Relaxed crystal structures

Ag2Ta2Se5 (R-3m), relaxed in r2SCAN+rVV10:
{"group": "R-3m", "cell": {"a": 3.492, "c": 53.112}, "sites": [["Ag", "6c", 0, 0, 0.367], ["Ta", "6c", 0, 0, 0.1067], ["Se", "3a", 0, 0, 0], ["Se", "6c", 0, 0, 0.1962], ["Se", "6c", 0, 0, 0.2582]]}

Ag2Ta2Se5 (P1), relaxed in r2SCAN+rVV10:
{"group": "P1", "cell": {"a": 6.885, "b": 5.954, "c": 10.078, "alpha": 98.09, "beta": 96.6, "gamma": 89.69}, "sites": [["Ta", "1a", 0, 0, 0], ["Ta", "1a", 0.4921, -0.0011, 0.0007], ["Ta", "1a", 0.2512, 0.4714, 0.0016], ["Ta", "1a", 0.7403, 0.4663, -0.0025], ["Se", "1a", 0.0239, 0.3631, 0.1704], ["Se", "1a", 0.5268, 0.3604, 0.1747], ["Se", "1a", 0.2733, 0.8542, 0.166], ["Se", "1a", 0.7731, 0.8498, 0.1539], ["Se", "1a", 0.9703, 0.2815, 0.8287], ["Se", "1a", 0.4651, 0.2749, 0.8259], ["Se", "1a", 0.2182, 0.7751, 0.8365], ["Se", "1a", 0.7188, 0.7772, 0.8375], ["Se", "1a", 0.8419, -0.1297, 0.4517], ["Se", "1a", 0.3039, 0.4414, 0.4944], ["Ag", "1a", 0.0299, 0.2231, 0.569], ["Ag", "1a", 0.6051, 0.6853, 0.5804], ["Ag", "1a", 0.2425, 0.8575, 0.4294], ["Ag", "1a", 0.5824, 0.1697, 0.4725]]}

Ag2Ta2Se5 (P21/c), relaxed in r2SCAN+rVV10:
{"group": "P2_1/c", "cell": {"a": 20.231, "b": 6.835, "c": 5.981, "beta": 101.91}, "sites": [["Ta", "4e", 0.163, 0.1222, 0.366], ["Ta", "4e", 0.1631, 0.6255, 0.3683], ["Se", "4e", 0.0792, 0.1252, 0.6418], ["Se", "4e", 0.0784, 0.6258, 0.6401], ["Se", "4e", 0.2474, 0.1269, 0.7583], ["Se", "4e", 0.2473, 0.6265, 0.7604], ["Se", "4e", 0.4037, -0.0529, 0.1381], ["Ag", "4e", 0.3964, 0.2733, 0.3427], ["Ag", "4e", 0.5176, 0.3451, 0.6865]]}

AgTa2Se4 (P63/mmc), no spin, relaxed in r2SCAN+rVV10:
{"group": "P6_3/mmc", "cell": {"a": 6.961, "c": 14.909}, "sites": [["Ta", "6h", 0.1599, 0.3198, 0.25], ["Ta", "2d", "2/3", "1/3", 0.25], ["Se", "4f", "1/3", "2/3", 0.1454], ["Se", "12k", 0.836, 0.672, 0.1378], ["Ag", "4f", "2/3", "1/3", 0.0214]]}

Ag2Ta2Se5 (P21/c), relaxed in r2SCAN+rVV10:
{"group": "P2_1/c", "cell": {"a": 39.27, "b": 6.865, "c": 5.971, "beta": 95.87}, "sites": [["Ta", "4e", 0.0828, 0.125, 0.3041], ["Ta", "4e", 0.0828, 0.625, 0.3041], ["Ta", "4e", 0.2482, 0.1239, 0.4173], ["Ta", "4e", 0.2483, 0.6251, 0.4192], ["Se", "4e", 0.04, 0.125, 0.9425], ["Se", "4e", 0.0401, 0.625, 0.9425], ["Se", "4e", 0.1255, 0.125, 1], ["Se", "4e", 0.1255, 0.625, 1], ["Se", "4e", 0.2057, 0.125, 0.7222], ["Se", "4e", 0.2055, 0.6257, 0.7225], ["Se", "4e", 0.291, 0.1266, 0.7787], ["Se", "4e", 0.2911, 0.6261, 0.782], ["Se", "4e", 0.3706, 0.9477, 0.0703], ["Se", "4e", 0.465, 0.0521, 0.6792], ["Ag", "4e", 0.3701, 0.2596, 0.2998], ["Ag", "4e", 0.4172, 0.7116, 0.2562], ["Ag", "4e", 0.4308, 0.3793, 0.5771], ["Ag", "4e", 0.4819, 0.6938, 0.5341]]}

Ag2Ta2Se5 (P21/m), relaxed in r2SCAN+rVV10:
{"group": "P2_1/m", "cell": {"a": 18.035, "b": 3.52, "c": 6.4, "beta": 107.42}, "sites": [["Ta", "2e", 0.0767, 0.25, 0.0667], ["Ta", "2e", 0.2489, 0.75, 0.199], ["Se", "2e", 0.0323, 0.75, 0.2974], ["Se", "2e", 0.2038, 0.25, 0.4251], ["Se", "2e", 0.3828, 0.75, 0.5452], ["Se", "2e", 0.8615, 0.25, 0.1423], ["Se", "2e", 0.6833, 0.75, -0.024], ["Ag", "2e", 0.4447, 0.25, 0.8648], ["Ag", "2e", 0.4589, 0.25, 0.3205]]}

Ag2Ta2Se5 (P21/m), relaxed in r2SCAN+rVV10:
{"group": "P2_1/m", "cell": {"a": 16.604, "b": 3.492, "c": 13.854, "beta": 97.69}, "sites": [["Ta", "2e", 0.7502, 0.25, 0.2111], ["Ta", "2e", 0.924, 0.75, 0.2367], ["Ta", "2e", 0.1096, 0.25, 0.2627], ["Ta", "2e", 0.2844, 0.75, 0.2866], ["Se", "2e", 0.6939, 0.75, 0.0781], ["Se", "2e", 0.6906, 0.75, 0.3213], ["Se", "2e", 0.8673, 0.25, 0.1063], ["Se", "2e", 0.8694, 0.25, 0.3505], ["Se", "2e", 0.046, 0.75, 0.1353], ["Se", "2e", 0.0492, 0.75, 0.3733], ["Se", "2e", 0.228, 0.25, 0.1578], ["Se", "2e", 0.2315, 0.25, 0.4003], ["Se", "2e", 0.4022, 0.75, 0.1684], ["Se", "2e", 0.4107, 0.75, 0.4219], ["Ag", "2e", 0.448, 0.25, 0.0388], ["Ag", "2e", 0.4831, 0.25, 0.2987], ["Ag", "2e", 0.4226, 0.25, 0.5716], ["Ag", "2e", 0.434, 0.25, 0.8275]]}

Ag2Ta2Se5 (P-1), relaxed in r2SCAN+rVV10:
{"group": "P-1", "cell": {"a": 39.34, "b": 6.866, "c": 5.947, "alpha": 89.94, "beta": 92.91, "gamma": 92.33}, "sites": [["Ta", "2i", 0.0823, 0.1428, 0.2763], ["Ta", "2i", 0.0823, 0.6456, 0.2765], ["Ta", "2i", 0.0823, 0.3942, 0.7774], ["Ta", "2i", 0.0823, 0.8939, 0.7783], ["Ta", "2i", 0.2468, 0.182, 0.3318], ["Ta", "2i", 0.2467, 0.6818, 0.3315], ["Ta", "2i", 0.2468, 0.4303, 0.8351], ["Ta", "2i", 0.2469, 0.9333, 0.8353], ["Se", "2i", 0.0397, 0.1343, 0.929], ["Se", "2i", 0.0397, 0.634, 0.929], ["Se", "2i", 0.0398, 0.3842, 0.4281], ["Se", "2i", 0.0398, 0.8843, 0.4306], ["Se", "2i", 0.1249, 0.1541, 0.9576], ["Se", "2i", 0.1249, 0.6538, 0.9576], ["Se", "2i", 0.1247, 0.404, 0.4567], ["Se", "2i", 0.1248, 0.904, 0.4592], ["Se", "2i", 0.2045, 0.1719, 0.6515], ["Se", "2i", 0.2045, 0.6721, 0.6538], ["Se", "2i", 0.2041, 0.4218, 0.1528], ["Se", "2i", 0.2042, 0.9221, 0.1528], ["Se", "2i", 0.2894, 0.192, 0.6813], ["Se", "2i", 0.2893, 0.6916, 0.6804], ["Se", "2i", 0.2895, 0.4419, 0.1816], ["Se", "2i", 0.2895, 0.9419, 0.1818], ["Se", "2i", 0.3676, 0.2113, 0.3915], ["Se", "2i", 0.3669, 0.7122, 0.021], ["Se", "2i", 0.4701, 0.7484, 0.5642], ["Se", "2i", 0.4707, 0.2397, 0.9188], ["Ag", "2i", 0.3684, 0.4629, 0.7055], ["Ag", "2i", 0.3754, -0.0372, 0.7084], ["Ag", "2i", 0.4113, 0.2695, 0.0866], ["Ag", "2i", 0.4108, 0.6894, 0.3562], ["Ag", "2i", 0.4277, 0.7017, 0.8742], ["Ag", "2i", 0.4279, 0.2496, 0.5824], ["Ag", "2i", 0.4728, 0.4927, 0.245], ["Ag", "2i", 0.4634, -0.0099, 0.2366]]}

Ag2Ta2Se5 (P21/m), relaxed in r2SCAN+rVV10:
{"group": "P2_1/m", "cell": {"a": 5.914, "b": 6.884, "c": 20.073, "beta": 92.67}, "sites": [["Ag", "2e", 0.1068, 0.25, 0.4818], ["Ag", "2e", 0.6097, 0.25, 0.5172], ["Ag", "4f", 0.2647, 0.0001, 0.5924], ["Ta", "2e", 0.0294, 0.25, 0.1615], ["Ta", "2e", 0.9723, 0.25, 0.8383], ["Ta", "4f", 0.4752, 0.5003, 0.8383], ["Se", "2e", 0.2946, 0.25, 0.7549], ["Se", "2e", 0.3197, 0.25, 0.9211], ["Se", "2e", 0.4194, 0.25, 0.3973], ["Se", "2e", 0.6808, 0.25, 0.0788], ["Se", "2e", 0.7091, 0.25, 0.2449], ["Se", "2e", 0.9515, 0.25, 0.6008], ["Se", "4f", 0.1805, 0.5003, 0.0778], ["Se", "4f", 0.2068, 0.5002, 0.2456]]}

Ag2Ta2Se5 (P21/m), relaxed in r2SCAN+rVV10:
{"group": "P2_1/m", "cell": {"a": 5.924, "b": 6.887, "c": 39.365, "beta": 91.35}, "sites": [["Ta", "2e", 0.0134, 0.25, 0.0824], ["Ta", "2e", 0.0134, 0.75, 0.0824], ["Ta", "4f", 0.5109, 0, 0.0824], ["Ta", "2e", 0.0426, 0.25, 0.2467], ["Ta", "2e", 0.041, 0.75, 0.2469], ["Ta", "4f", 0.5382, 0.0003, 0.2469], ["Se", "2e", 0.3385, 0.25, 0.0397], ["Se", "2e", 0.3386, 0.75, 0.0397], ["Se", "4f", 0.8385, 0, 0.0401], ["Se", "2e", 0.3519, 0.25, 0.1251], ["Se", "2e", 0.3519, 0.75, 0.1251], ["Se", "4f", 0.8516, 0, 0.1247], ["Se", "2e", 0.7008, 0.25, 0.2046], ["Se", "2e", 0.7002, 0.75, 0.2047], ["Se", "4f", 0.2004, -0.0003, 0.2041], ["Se", "2e", 0.7159, 0.25, 0.2892], ["Se", "2e", 0.7122, 0.75, 0.2893], ["Se", "4f", 0.2137, -0.0001, 0.2896], ["Se", "2e", 0.4136, 0.25, 0.3669], ["Se", "2e", 0.0442, 0.75, 0.3675], ["Se", "2e", 0.9212, 0.25, 0.4704], ["Se", "2e", 0.5688, 0.75, 0.4708], ["Ag", "4f", 0.7298, 0.0001, 0.3723], ["Ag", "2e", 0.0984, 0.25, 0.4107], ["Ag", "2e", 0.3738, 0.75, 0.4111], ["Ag", "2e", 0.5897, 0.25, 0.4278], ["Ag", "2e", 0.8852, 0.75, 0.428], ["Ag", "4f", 0.2446, 0.0001, 0.468]]}

Ag2Ta2Se5 (P21/c), relaxed in r2SCAN+rVV10:
{"group": "P2_1/c", "cell": {"a": 39.889, "b": 6.896, "c": 5.973, "beta": 94.34}, "sites": [["Ag", "4e", 0.0277, 0.2486, 0.0171], ["Ag", "4e", 0.0824, 0.5353, 0.0368], ["Ag", "4e", 0.083, 0.5352, 0.5425], ["Ag", "4e", 0.1369, 0.2469, 0.5762], ["Ta", "4e", 0.2557, 0.1237, 0.2953], ["Ta", "4e", 0.2558, 0.6256, 0.2946], ["Ta", "4e", 0.4181, 0.125, 0.3755], ["Ta", "4e", 0.4181, 0.625, 0.3755], ["Se", "4e", 0.0316, 0.553, 0.2667], ["Se", "4e", 0.1346, 0.5489, 0.8188], ["Se", "4e", 0.2137, 0.1265, 0.6085], ["Se", "4e", 0.2138, 0.6255, 0.6053], ["Se", "4e", 0.2974, 0.1255, 0.6496], ["Se", "4e", 0.2977, 0.6251, 0.6492], ["Se", "4e", 0.3762, 0.125, 0.0212], ["Se", "4e", 0.3762, 0.625, 0.0212], ["Se", "4e", 0.46, 0.125, 0.0635], ["Se", "4e", 0.46, 0.625, 0.0635]]}
